Relaxed crystal structures

PdTeS (P3m1), relaxed in r2SCAN+rVV10:
{"group": "P3m1", "cell": {"a": 3.821, "c": 4.842}, "sites": [["Pd", "1a", 0, 0, 0], ["Te", "1b", "1/3", "2/3", 0.2989], ["S", "1c", "2/3", "1/3", 0.7561]]}

Pd2Te3S (Cm), relaxed in r2SCAN+rVV10:
{"group": "Cm", "cell": {"a": 12.332, "b": 3.928, "c": 6.794, "beta": 123.41}, "sites": [["Pd", "2a", 0, 0, 0.99], ["Pd", "2a", 0.5006, 0, 0.5116], ["S", "2a", 0.1116, 0, 0.7815], ["Te", "2a", 0.6364, 0, 0.3056], ["Te", "2a", 0.8702, 0, 0.2023], ["Te", "2a", 0.3542, 0, 0.6908]]}

NiPd2Te4 (P3m1), relaxed in vdW-DF-cx:
{"group": "P3m1", "cell": {"a": 4.048, "c": 10.684}, "sites": [["Te", "1b", "1/3", "2/3", 0.1135], ["Ni", "1a", 0, 0, 0.2279], ["Te", "1c", "2/3", "1/3", 0.346], ["Pd", "1a", 0, 0, 0.4857], ["Te", "1b", "1/3", "2/3", 0.6256], ["Pd", "1a", 0, 0, 0.7614], ["Te", "1c", "2/3", "1/3", 0.8891]]}

Pd2ZrTe4 (P3m1), relaxed in vdW-DF-cx:
{"group": "P3m1", "cell": {"a": 4.063, "c": 11.898}, "sites": [["Te", "1b", "1/3", "2/3", 0.118], ["Zr", "1a", 0, 0, 0.2656], ["Te", "1c", "2/3", "1/3", 0.4109], ["Pd", "1a", 0, 0, 0.5309], ["Te", "1b", "1/3", "2/3", 0.6634], ["Pd", "1a", 0, 0, 0.7816], ["Te", "1c", "2/3", "1/3", 0.8919]]}

BiPdTe (P3m1), relaxed in vdW-DF-cx:
{"group": "P3m1", "cell": {"a": 4.122, "c": 5.145}, "sites": [["Pd", "1a", 0, 0, 0], ["Te", "1b", "1/3", "2/3", 0.2457], ["Bi", "1c", "2/3", "1/3", 0.7214]]}

BiPd3Te3 (P3m1), relaxed in r2SCAN+rVV10:
{"group": "P3m1", "cell": {"a": 4.125, "c": 10.976}, "sites": [["Bi", "1b", "1/3", "2/3", 0.115], ["Pd", "1a", 0, 0, 0.248], ["Te", "1c", "2/3", "1/3", 0.3721], ["Pd", "1a", 0, 0, 0.509], ["Te", "1b", "1/3", "2/3", 0.6411], ["Pd", "1a", 0, 0, 0.7731], ["Te", "1c", "2/3", "1/3", 0.8963]]}

Pd3BiSbTe2 (P3m1), relaxed in r2SCAN+rVV10:
{"group": "P3m1", "cell": {"a": 4.117, "c": 10.901}, "sites": [["Bi", "1b", "1/3", "2/3", 0.115], ["Pd", "1a", 0, 0, 0.248], ["Te", "1c", "2/3", "1/3", 0.3741], ["Pd", "1a", 0, 0, 0.5135], ["Sb", "1b", "1/3", "2/3", 0.6418], ["Pd", "1a", 0, 0, 0.7678], ["Te", "1c", "2/3", "1/3", 0.8905]]}

Pd3Bi2Te2 (P3m1), relaxed in vdW-DF-cx:
{"group": "P3m1", "cell": {"a": 4.176, "c": 10.756}, "sites": [["Bi", "1b", "1/3", "2/3", 0.115], ["Pd", "1a", 0, 0, 0.2468], ["Te", "1c", "2/3", "1/3", 0.3726], ["Pd", "1a", 0, 0, 0.5081], ["Bi", "1b", "1/3", "2/3", 0.6421], ["Pd", "1a", 0, 0, 0.776], ["Te", "1c", "2/3", "1/3", 0.8931]]}

BiPd2Te3 (Cm), relaxed in vdW-DF-cx:
{"group": "Cm", "cell": {"a": 12.506, "b": 4.072, "c": 7.055, "beta": 124.39}, "sites": [["Pd", "2a", 0, 0, 0], ["Pd", "2a", 0.4895, 0, 0.4724], ["Bi", "2a", 0.1314, 0, 0.7856], ["Te", "2a", 0.6303, 0, 0.2932], ["Te", "2a", 0.8534, 0, 0.1774], ["Te", "2a", 0.3762, 0, 0.7023]]}

Pd2SbTe3 (Cm), relaxed in r2SCAN+rVV10:
{"group": "Cm", "cell": {"a": 12.597, "b": 4.034, "c": 7.063, "beta": 125.42}, "sites": [["Pd", "2a", 0, 0, 0], ["Pd", "2a", 0.4952, 0, 0.488], ["Sb", "2a", 0.1261, 0, 0.798], ["Te", "2a", 0.6301, 0, 0.3038], ["Te", "2a", 0.853, 0, 0.172], ["Te", "2a", 0.3742, 0, 0.6963]]}
